Relaxed structures from a DFT study of Cr on Ga's site at the threading edge (a-type) dislocation in GaN (P63mc)

They can include metastable forms and reference structures, such as a clean host or a free molecule. Learned potentials proposed many of the starting structures, and made any amorphous part.

The defect in the dipole's cell (CrGa339N340, charge +1, net moment 2 μB), relaxed in r2SCAN:
680
Lattice="27.1054 0 -0.0001 1.511 27.6512 -0.0001 0 0 10.3674" pbc="T T T"
Ga 16.188 1.614 0
Ga 19.521 1.557 -0.001
Ga 12.819 1.768 0
Ga 9.426 1.945 -0.001
Ga 7.866 4.752 0
Ga 17.972 9.803 0.002
Ga 21.074 9.768 0.001
Ga 24.166 9.848 0
Ga 14.908 9.943 0.002
Ga 11.893 10.131 0.001
Ga 19.518 12.535 0.004
Ga 22.58 12.559 0.001
Ga 16.494 12.69 0.004
Ga 13.499 12.896 0.002
Ga 10.525 13.125 0
Ga 18.053 15.415 0.004
Ga 15.077 15.663 0.007
Ga 12.078 15.864 0.005
Ga 2.893 15.976 -0.001
Ga 9.045 16.016 0.002
Ga 5.967 16.057 0
Ga 16.735 18.418 0.013
Ga 25.326 18.481 -0.001
Ga 13.702 18.607 0.01
Ga 1.267 18.686 0.001
Ga 10.624 18.748 0.005
Ga 4.374 18.797 0.001
Ga 7.505 18.817 0.002
Ga 18.899 21.108 0.008
Ga 15.585 21.291 0.004
Ga 12.342 21.449 0.004
Ga 9.118 21.542 0.002
Ga 5.889 21.558 0
Ga 21.041 23.711 0.004
Ga 17.533 23.894 0.009
Ga 24.547 23.919 0.003
Ga 14.145 24.078 0.006
Ga 27.947 24.102 -0.001
Ga 4.196 24.243 -0.001
Ga 10.809 24.227 0.002
Ga 7.506 24.284 0
Ga 19.347 26.498 0.002
Ga 22.723 26.502 0
Ga 15.942 26.661 0.004
Ga 26.141 26.668 0.001
Ga 2.443 26.843 0
Ga 12.554 26.838 0.002
Ga 9.175 26.991 0
N 2.092 7.362 1.95
N 5.21 7.797 1.949
N 6.78 7.808 1.95
N 17.976 9.814 1.947
N 21.077 9.777 1.945
N 24.169 9.859 1.943
N 14.905 9.956 1.949
N 11.877 10.147 1.946
N 27.209 10.057 1.94
N 3.033 10.379 1.921
N 8.942 10.42 1.923
N 5.987 10.652 1.898
N 19.524 12.555 1.939
N 22.571 12.579 1.935
N 16.504 12.706 1.945
N 25.577 12.781 1.937
N 13.509 12.918 1.947
N 1.432 13.072 1.934
N 10.533 13.139 1.939
N 4.435 13.297 1.927
N 7.525 13.317 1.929
N 21.029 15.281 1.921
N 18.052 15.428 1.938
N 24.01 15.481 1.93
N 26.965 15.789 1.938
N 12.089 15.883 1.947
N 2.88 15.995 1.937
N 9.057 16.035 1.941
N 5.967 16.072 1.939
N 19.59 18.118 1.927
N 22.458 18.128 1.904
N 25.346 18.504 1.935
N 1.273 18.699 1.941
N 4.377 18.803 1.944
N 7.508 18.823 1.946
N 10.625 18.759 1.949
N 23.354 21.152 1.94
N 26.538 21.337 1.949
N 19.521 1.531 1.964
N 16.193 1.586 1.966
N 22.858 1.575 1.964
N 12.821 1.741 1.966
N 26.249 1.724 1.963
N 2.559 1.908 1.966
N 9.424 1.922 1.968
N 5.995 2.085 1.973
N 17.881 4.277 1.959
N 21.165 4.264 1.959
N 24.473 4.335 1.959
N 14.586 4.37 1.961
N 0.73 4.494 1.961
N 11.243 4.533 1.964
N 4.168 4.706 1.97
N 7.818 4.725 1.972
N 19.523 7.008 1.953
N 22.733 7.03 1.952
N 16.321 7.073 1.954
N 25.955 7.145 1.952
N 13.12 7.213 1.956
N 9.892 7.413 1.952
N 15.086 15.685 1.951
N 16.701 18.431 1.952
N 13.691 18.623 1.953
N 18.709 21.115 1.966
N 15.523 21.295 1.959
N 12.327 21.446 1.958
N 2.662 21.482 1.952
N 9.116 21.536 1.955
N 5.893 21.55 1.953
N 21.036 23.651 1.985
N 17.539 23.86 1.978
N 24.545 23.89 1.968
N 14.148 24.055 1.968
N 27.948 24.077 1.961
N 4.195 24.22 1.96
N 10.813 24.207 1.963
N 7.507 24.266 1.961
N 19.353 26.46 1.973
N 22.716 26.464 1.971
N 15.949 26.626 1.969
N 26.137 26.632 1.965
N 2.44 26.811 1.963
N 12.559 26.809 1.966
N 5.83 26.965 1.966
N 9.181 26.965 1.967
Ga 22.031 19.918 2.477
Ga 17.85 0.678 2.593
Ga 21.195 0.679 2.592
Ga 14.474 0.824 2.594
Ga 24.586 0.824 2.592
Ga 0.888 0.999 2.592
Ga 11.085 1.002 2.594
Ga 4.308 1.169 2.59
Ga 7.68 1.171 2.591
Ga 16.216 3.439 2.592
Ga 19.52 3.382 2.591
Ga 22.832 3.424 2.591
Ga 12.88 3.586 2.592
Ga 26.187 3.564 2.591
Ga 2.484 3.75 2.595
Ga 9.498 3.768 2.596
Ga 5.995 3.965 2.596
Ga 17.907 6.122 2.592
Ga 21.135 6.106 2.591
Ga 14.683 6.215 2.592
Ga 24.375 6.176 2.59
Ga 0.53 6.332 2.589
Ga 11.447 6.376 2.59
Ga 3.819 6.531 2.59
Ga 8.173 6.553 2.592
Ga 19.518 8.844 2.595
Ga 16.399 8.913 2.596
Ga 22.651 8.865 2.593
Ga 25.758 8.98 2.593
Ga 13.321 9.056 2.596
Ga 1.7 9.187 2.594
Ga 10.289 9.246 2.596
Ga 4.61 9.554 2.587
Ga 7.377 9.571 2.587
Ga 17.975 11.64 2.597
Ga 21.057 11.6 2.594
Ga 24.133 11.686 2.592
Ga 14.941 11.796 2.596
Ga 27.151 11.898 2.589
Ga 11.943 11.997 2.593
Ga 3.006 12.199 2.589
Ga 8.971 12.241 2.591
Ga 5.986 12.408 2.589
Ga 19.507 14.36 2.599
Ga 22.578 14.386 2.591
Ga 16.494 14.531 2.598
Ga 25.579 14.61 2.587
Ga 13.52 14.763 2.596
Ga 1.434 14.902 2.588
Ga 10.527 14.97 2.593
Ga 4.443 15.1 2.591
Ga 7.504 15.121 2.592
Ga 21.057 17.05 2.587
Ga 18.041 17.223 2.6
Ga 24.008 17.296 2.582
Ga 15.123 17.526 2.602
Ga 26.929 17.624 2.589
Ga 12.113 17.719 2.596
Ga 2.855 17.816 2.591
Ga 5.948 17.893 2.591
Ga 9.05 17.857 2.593
Ga 16.982 20.248 2.604
Ga 25.033 20.313 2.581
Ga 13.865 20.453 2.594
Ga 28.202 20.52 2.584
Ga 4.299 20.63 2.588
Ga 10.694 20.589 2.592
Ga 7.502 20.651 2.59
Ga 19.207 22.94 2.605
Ga 22.895 22.944 2.596
Ga 15.771 23.121 2.597
Ga 26.312 23.158 2.587
Ga 2.559 23.311 2.588
Ga 12.436 23.279 2.593
Ga 5.863 23.384 2.589
Ga 9.144 23.371 2.591
Ga 21.037 25.564 2.593
Ga 17.606 25.715 2.594
Ga 24.472 25.731 2.591
Ga 14.208 25.895 2.595
Ga 27.885 25.911 2.591
Ga 4.167 26.061 2.59
Ga 7.506 26.11 2.591
Ga 10.837 26.051 2.592
Cr 19.689 19.776 2.728
N 17.911 6.127 4.545
N 21.128 6.113 4.544
N 14.709 6.216 4.544
N 24.349 6.181 4.542
N 0.448 6.323 4.538
N 11.533 6.363 4.541
N 3.561 6.489 4.519
N 8.436 6.51 4.521
N 19.515 8.842 4.539
N 16.401 8.905 4.539
N 22.643 8.862 4.537
N 13.339 9.041 4.538
N 25.741 8.969 4.533
N 1.661 9.168 4.529
N 10.332 9.223 4.532
N 4.538 9.539 4.499
N 7.452 9.556 4.5
N 17.966 11.63 4.536
N 21.055 11.593 4.533
N 24.139 11.674 4.53
N 14.936 11.782 4.538
N 27.156 11.883 4.529
N 11.941 11.978 4.537
N 3.002 12.194 4.52
N 8.977 12.236 4.523
N 5.987 12.373 4.509
N 19.498 14.347 4.529
N 22.586 14.37 4.521
N 16.49 14.524 4.536
N 25.588 14.598 4.525
N 13.516 14.747 4.54
N 1.441 14.892 4.528
N 10.522 14.959 4.534
N 4.45 15.085 4.525
N 7.498 15.105 4.527
N 21.034 17.014 4.499
N 18.075 17.238 4.526
N 23.988 17.289 4.51
N 15.148 17.518 4.547
N 26.914 17.614 4.531
N 12.121 17.709 4.543
N 2.851 17.808 4.534
N 9.048 17.849 4.538
N 5.946 17.887 4.535
N 20.266 19.868 4.521
N 21.822 19.868 4.506
N 24.924 20.307 4.537
N 28.168 20.523 4.543
N 4.288 20.635 4.544
N 10.705 20.59 4.549
N 7.501 20.656 4.545
N 17.847 0.697 4.56
N 21.196 0.699 4.559
N 14.473 0.849 4.557
N 24.584 0.852 4.555
N 0.886 1.028 4.556
N 11.086 1.026 4.558
N 4.312 1.203 4.561
N 7.676 1.202 4.562
N 19.519 3.397 4.552
N 22.829 3.443 4.551
N 16.217 3.453 4.553
N 12.889 3.601 4.553
N 26.177 3.584 4.551
N 2.47 3.765 4.559
N 9.512 3.778 4.56
N 5.996 4.025 4.572
N 17.125 20.25 4.56
N 13.908 20.451 4.554
N 19.211 22.938 4.575
N 22.855 22.961 4.566
N 15.787 23.128 4.566
N 26.292 23.171 4.555
N 2.551 23.33 4.551
N 12.442 23.292 4.557
N 5.861 23.4 4.551
N 9.146 23.385 4.553
N 21.032 25.579 4.57
N 17.607 25.739 4.561
N 24.466 25.756 4.558
N 14.21 25.917 4.559
N 27.881 25.939 4.555
N 4.169 26.089 4.556
N 7.505 26.132 4.556
N 10.835 26.075 4.558
Ga 4.884 7.715 5.083
Ga 7.11 7.73 5.085
Ga 16.188 1.615 5.184
Ga 19.521 1.557 5.183
Ga 22.862 1.606 5.182
Ga 12.819 1.769 5.184
Ga 26.249 1.755 5.182
Ga 2.556 1.934 5.182
Ga 9.426 1.946 5.183
Ga 5.995 2.12 5.18
Ga 17.881 4.293 5.181
Ga 21.163 4.281 5.181
Ga 14.59 4.385 5.18
Ga 24.467 4.354 5.179
Ga 0.712 4.509 5.176
Ga 11.261 4.544 5.177
Ga 4.122 4.734 5.183
Ga 7.866 4.752 5.184
Ga 19.522 7.011 5.182
Ga 22.721 7.034 5.18
Ga 16.332 7.074 5.181
Ga 25.912 7.145 5.177
Ga 13.165 7.209 5.179
Ga 1.946 7.352 5.177
Ga 10.041 7.401 5.179
Ga 17.972 9.803 5.186
Ga 21.074 9.768 5.185
Ga 24.166 9.848 5.184
Ga 14.908 9.941 5.186
Ga 27.195 10.045 5.181
Ga 11.893 10.13 5.184
Ga 3.012 10.376 5.176
Ga 8.967 10.416 5.178
Ga 5.989 10.575 5.165
Ga 19.518 12.535 5.19
Ga 22.58 12.56 5.186
Ga 16.492 12.687 5.189
Ga 25.589 12.764 5.181
Ga 13.498 12.895 5.186
Ga 1.443 13.059 5.179
Ga 10.524 13.125 5.184
Ga 4.45 13.267 5.18
Ga 7.512 13.287 5.181
Ga 21.038 15.244 5.191
Ga 18.045 15.406 5.197
Ga 24.021 15.462 5.182
Ga 15.074 15.661 5.192
Ga 26.979 15.769 5.181
Ga 12.077 15.864 5.189
Ga 2.893 15.976 5.183
Ga 9.044 16.016 5.186
Ga 5.966 16.057 5.183
Ga 19.634 18.052 5.211
Ga 22.423 18.104 5.181
Ga 16.723 18.412 5.208
Ga 25.327 18.481 5.185
Ga 13.696 18.606 5.195
Ga 1.267 18.686 5.184
Ga 10.621 18.748 5.189
Ga 4.374 18.797 5.184
Ga 7.504 18.817 5.186
Ga 18.795 21.143 5.206
Ga 23.228 21.147 5.175
Ga 15.56 21.294 5.2
Ga 26.498 21.336 5.179
Ga 12.336 21.449 5.189
Ga 2.65 21.49 5.181
Ga 9.116 21.542 5.185
Ga 5.889 21.558 5.183
Ga 21.04 23.709 5.202
Ga 17.522 23.908 5.198
Ga 24.549 23.923 5.191
Ga 14.141 24.081 5.19
Ga 27.948 24.103 5.184
Ga 4.196 24.243 5.183
Ga 10.807 24.228 5.186
Ga 7.505 24.284 5.184
Ga 19.347 26.499 5.187
Ga 22.722 26.501 5.185
Ga 15.94 26.664 5.188
Ga 26.142 26.669 5.185
Ga 2.443 26.843 5.184
Ga 12.553 26.839 5.186
Ga 5.834 26.993 5.182
Ga 9.175 26.991 5.183
N 19.521 1.532 7.148
N 16.192 1.587 7.15
N 22.858 1.575 7.148
N 12.819 1.744 7.149
N 26.25 1.725 7.147
N 2.56 1.908 7.149
N 17.881 4.278 7.143
N 21.165 4.264 7.142
N 24.473 4.335 7.143
N 14.586 4.371 7.145
N 0.731 4.494 7.145
N 11.242 4.534 7.147
N 19.523 7.009 7.137
N 22.733 7.03 7.136
N 16.321 7.074 7.138
N 25.955 7.145 7.136
N 13.12 7.213 7.139
N 2.092 7.361 7.133
N 9.892 7.413 7.136
N 5.211 7.797 7.133
N 6.78 7.808 7.133
N 17.976 9.815 7.131
N 21.077 9.778 7.129
N 24.169 9.859 7.127
N 14.905 9.956 7.132
N 11.877 10.147 7.129
N 27.21 10.056 7.124
N 3.034 10.379 7.105
N 8.942 10.42 7.107
N 5.987 10.652 7.082
N 19.525 12.559 7.124
N 22.571 12.581 7.12
N 16.503 12.707 7.13
N 25.579 12.778 7.12
N 13.509 12.918 7.131
N 1.433 13.071 7.118
N 10.533 13.139 7.123
N 4.436 13.296 7.111
N 7.526 13.317 7.112
N 21.035 15.292 7.108
N 18.048 15.432 7.128
N 24.019 15.473 7.113
N 15.085 15.687 7.135
N 26.969 15.787 7.122
N 12.088 15.883 7.131
N 2.883 15.993 7.121
N 9.057 16.034 7.125
N 5.968 16.072 7.122
N 19.573 18.113 7.103
N 22.484 18.127 7.089
N 16.698 18.443 7.144
N 25.359 18.502 7.121
N 13.688 18.623 7.137
N 1.28 18.699 7.125
N 4.38 18.804 7.128
N 7.509 18.823 7.13
N 10.624 18.759 7.133
N 18.592 21.154 7.123
N 23.46 21.177 7.105
N 15.499 21.299 7.15
N 26.573 21.343 7.13
N 12.32 21.447 7.142
N 2.673 21.484 7.134
N 9.115 21.537 7.139
N 5.896 21.551 7.137
N 27.953 24.081 7.144
N 4.196 24.222 7.144
N 10.811 24.209 7.147
N 7.507 24.267 7.145
N 26.139 26.636 7.149
N 2.441 26.813 7.147
N 5.831 26.966 7.15
N 9.423 1.923 7.151
N 5.995 2.085 7.157
N 4.168 4.706 7.154
N 7.818 4.725 7.156
N 21.03 23.642 7.173
N 17.52 23.884 7.162
N 24.554 23.901 7.153
N 14.141 24.06 7.151
N 19.351 26.462 7.157
N 22.714 26.463 7.155
N 15.944 26.634 7.153
N 12.557 26.812 7.15
N 9.181 26.966 7.151
Ga 19.924 19.94 7.675
Ga 22.151 19.95 7.675
Ga 17.85 0.679 7.776
Ga 21.194 0.678 7.775
Ga 14.472 0.828 7.778
Ga 24.587 0.826 7.776
Ga 0.889 1 7.776
Ga 11.084 1.004 7.778
Ga 4.308 1.17 7.774
Ga 7.68 1.172 7.775
Ga 16.216 3.439 7.775
Ga 19.52 3.383 7.775
Ga 22.832 3.425 7.774
Ga 12.88 3.588 7.776
Ga 26.187 3.565 7.774
Ga 2.484 3.751 7.779
Ga 9.498 3.768 7.779
Ga 5.995 3.966 7.78
Ga 17.907 6.122 7.776
Ga 21.135 6.107 7.775
Ga 14.683 6.216 7.775
Ga 24.375 6.176 7.774
Ga 0.53 6.332 7.772
Ga 11.447 6.377 7.774
Ga 3.819 6.531 7.773
Ga 8.173 6.553 7.776
Ga 19.518 8.845 7.778
Ga 16.399 8.914 7.78
Ga 22.651 8.866 7.777
Ga 25.758 8.979 7.777
Ga 13.321 9.056 7.779
Ga 1.701 9.187 7.777
Ga 10.289 9.246 7.779
Ga 4.61 9.554 7.77
Ga 7.377 9.571 7.771
Ga 17.976 11.643 7.781
Ga 21.057 11.602 7.778
Ga 24.133 11.687 7.776
Ga 14.942 11.797 7.78
Ga 27.152 11.896 7.773
Ga 11.943 11.997 7.777
Ga 3.007 12.198 7.772
Ga 8.971 12.241 7.774
Ga 5.987 12.407 7.773
Ga 19.51 14.369 7.78
Ga 22.577 14.392 7.774
Ga 16.494 14.534 7.782
Ga 25.584 14.605 7.771
Ga 13.52 14.764 7.779
Ga 1.437 14.9 7.772
Ga 10.526 14.969 7.777
Ga 4.445 15.1 7.775
Ga 7.505 15.121 7.776
Ga 21.042 17.082 7.761
Ga 18.054 17.243 7.786
Ga 24.018 17.287 7.766
Ga 15.125 17.529 7.785
Ga 26.938 17.62 7.773
Ga 12.112 17.718 7.78
Ga 2.86 17.815 7.774
Ga 5.95 17.892 7.775
Ga 9.05 17.857 7.777
Ga 16.985 20.264 7.794
Ga 25.081 20.317 7.771
Ga 13.857 20.454 7.781
Ga 28.22 20.521 7.77
Ga 4.305 20.63 7.772
Ga 10.691 20.589 7.776
Ga 7.502 20.651 7.774
Ga 19.167 22.925 7.784
Ga 22.908 22.939 7.775
Ga 15.763 23.125 7.779
Ga 26.318 23.16 7.769
Ga 2.561 23.313 7.771
Ga 12.433 23.28 7.776
Ga 5.864 23.384 7.773
Ga 9.144 23.372 7.775
Ga 21.034 25.556 7.775
Ga 17.601 25.724 7.781
Ga 24.474 25.736 7.776
Ga 14.206 25.898 7.779
Ga 27.886 25.914 7.775
Ga 4.167 26.063 7.774
Ga 7.506 26.111 7.774
Ga 10.837 26.052 7.776
N 17.847 0.697 9.744
N 21.196 0.7 9.742
N 14.473 0.847 9.742
N 24.584 0.852 9.739
N 0.886 1.028 9.74
N 11.087 1.025 9.742
N 4.313 1.202 9.745
N 7.676 1.202 9.746
N 19.519 3.397 9.736
N 22.829 3.443 9.735
N 16.217 3.453 9.737
N 12.889 3.6 9.737
N 26.177 3.584 9.735
N 2.47 3.764 9.743
N 9.513 3.778 9.744
N 17.911 6.126 9.729
N 21.128 6.113 9.728
N 14.709 6.216 9.728
N 24.349 6.181 9.726
N 0.448 6.323 9.722
N 11.533 6.363 9.725
N 3.561 6.489 9.703
N 8.437 6.51 9.704
N 19.515 8.842 9.722
N 16.401 8.905 9.723
N 22.643 8.862 9.72
N 13.34 9.042 9.721
N 25.742 8.969 9.717
N 1.662 9.168 9.713
N 10.332 9.223 9.716
N 4.538 9.539 9.682
N 7.453 9.556 9.684
N 17.967 11.63 9.719
N 21.056 11.593 9.717
N 24.14 11.673 9.714
N 14.937 11.783 9.722
N 27.157 11.882 9.714
N 11.942 11.979 9.721
N 3.002 12.194 9.704
N 8.978 12.236 9.707
N 5.988 12.373 9.693
N 19.499 14.346 9.71
N 22.588 14.369 9.706
N 16.494 14.528 9.721
N 25.589 14.598 9.71
N 13.518 14.748 9.724
N 1.441 14.892 9.712
N 10.523 14.96 9.718
N 4.451 15.085 9.709
N 7.499 15.105 9.711
N 21.038 17.01 9.68
N 18.094 17.249 9.72
N 23.991 17.287 9.696
N 15.155 17.52 9.73
N 26.916 17.614 9.715
N 12.124 17.71 9.727
N 2.851 17.809 9.718
N 9.05 17.85 9.722
N 5.947 17.887 9.719
N 20.257 19.852 9.716
N 21.817 19.864 9.725
N 24.92 20.309 9.73
N 13.917 20.452 9.742
N 28.168 20.523 9.729
N 4.288 20.635 9.728
N 10.708 20.59 9.734
N 7.502 20.656 9.73
N 22.856 22.959 9.746
N 15.792 23.128 9.749
N 26.293 23.171 9.738
N 2.551 23.33 9.735
N 12.445 23.292 9.741
N 5.861 23.4 9.735
N 9.146 23.385 9.737
N 17.609 25.734 9.75
N 24.466 25.756 9.744
N 14.211 25.916 9.744
N 27.881 25.939 9.739
N 4.169 26.089 9.74
N 7.506 26.132 9.739
N 10.836 26.075 9.742
N 5.996 4.025 9.756
N 17.162 20.257 9.757
N 19.22 22.932 9.76
N 21.034 25.582 9.752
Ga 4.884 7.715 10.267
Ga 7.11 7.73 10.269
Ga 5.989 10.575 10.348
Ga 19.66 18.103 10.35
Ga 22.862 1.606 10.366
Ga 26.249 1.755 10.366
Ga 2.556 1.934 10.366
Ga 5.995 2.12 10.364
Ga 17.881 4.293 10.365
Ga 21.163 4.281 10.364
Ga 14.591 4.385 10.363
Ga 24.467 4.354 10.362
Ga 0.712 4.509 10.36
Ga 11.262 4.544 10.361
Ga 4.122 4.734 10.366
Ga 19.522 7.011 10.365
Ga 22.721 7.034 10.364
Ga 16.332 7.074 10.365
Ga 25.912 7.145 10.361
Ga 13.165 7.209 10.362
Ga 1.946 7.352 10.361
Ga 10.041 7.4 10.362
Ga 27.195 10.045 10.365
Ga 3.012 10.376 10.36
Ga 8.967 10.416 10.361
Ga 25.589 12.764 10.365
Ga 1.444 13.059 10.363
Ga 4.451 13.267 10.364
Ga 7.513 13.287 10.365
Ga 21.038 15.247 10.365
Ga 24.02 15.462 10.365
Ga 26.979 15.77 10.364
Ga 22.422 18.107 10.353
Ga 23.201 21.14 10.362
Ga 26.493 21.337 10.365
Ga 2.649 21.49 10.366
Ga 5.835 26.993 10.366
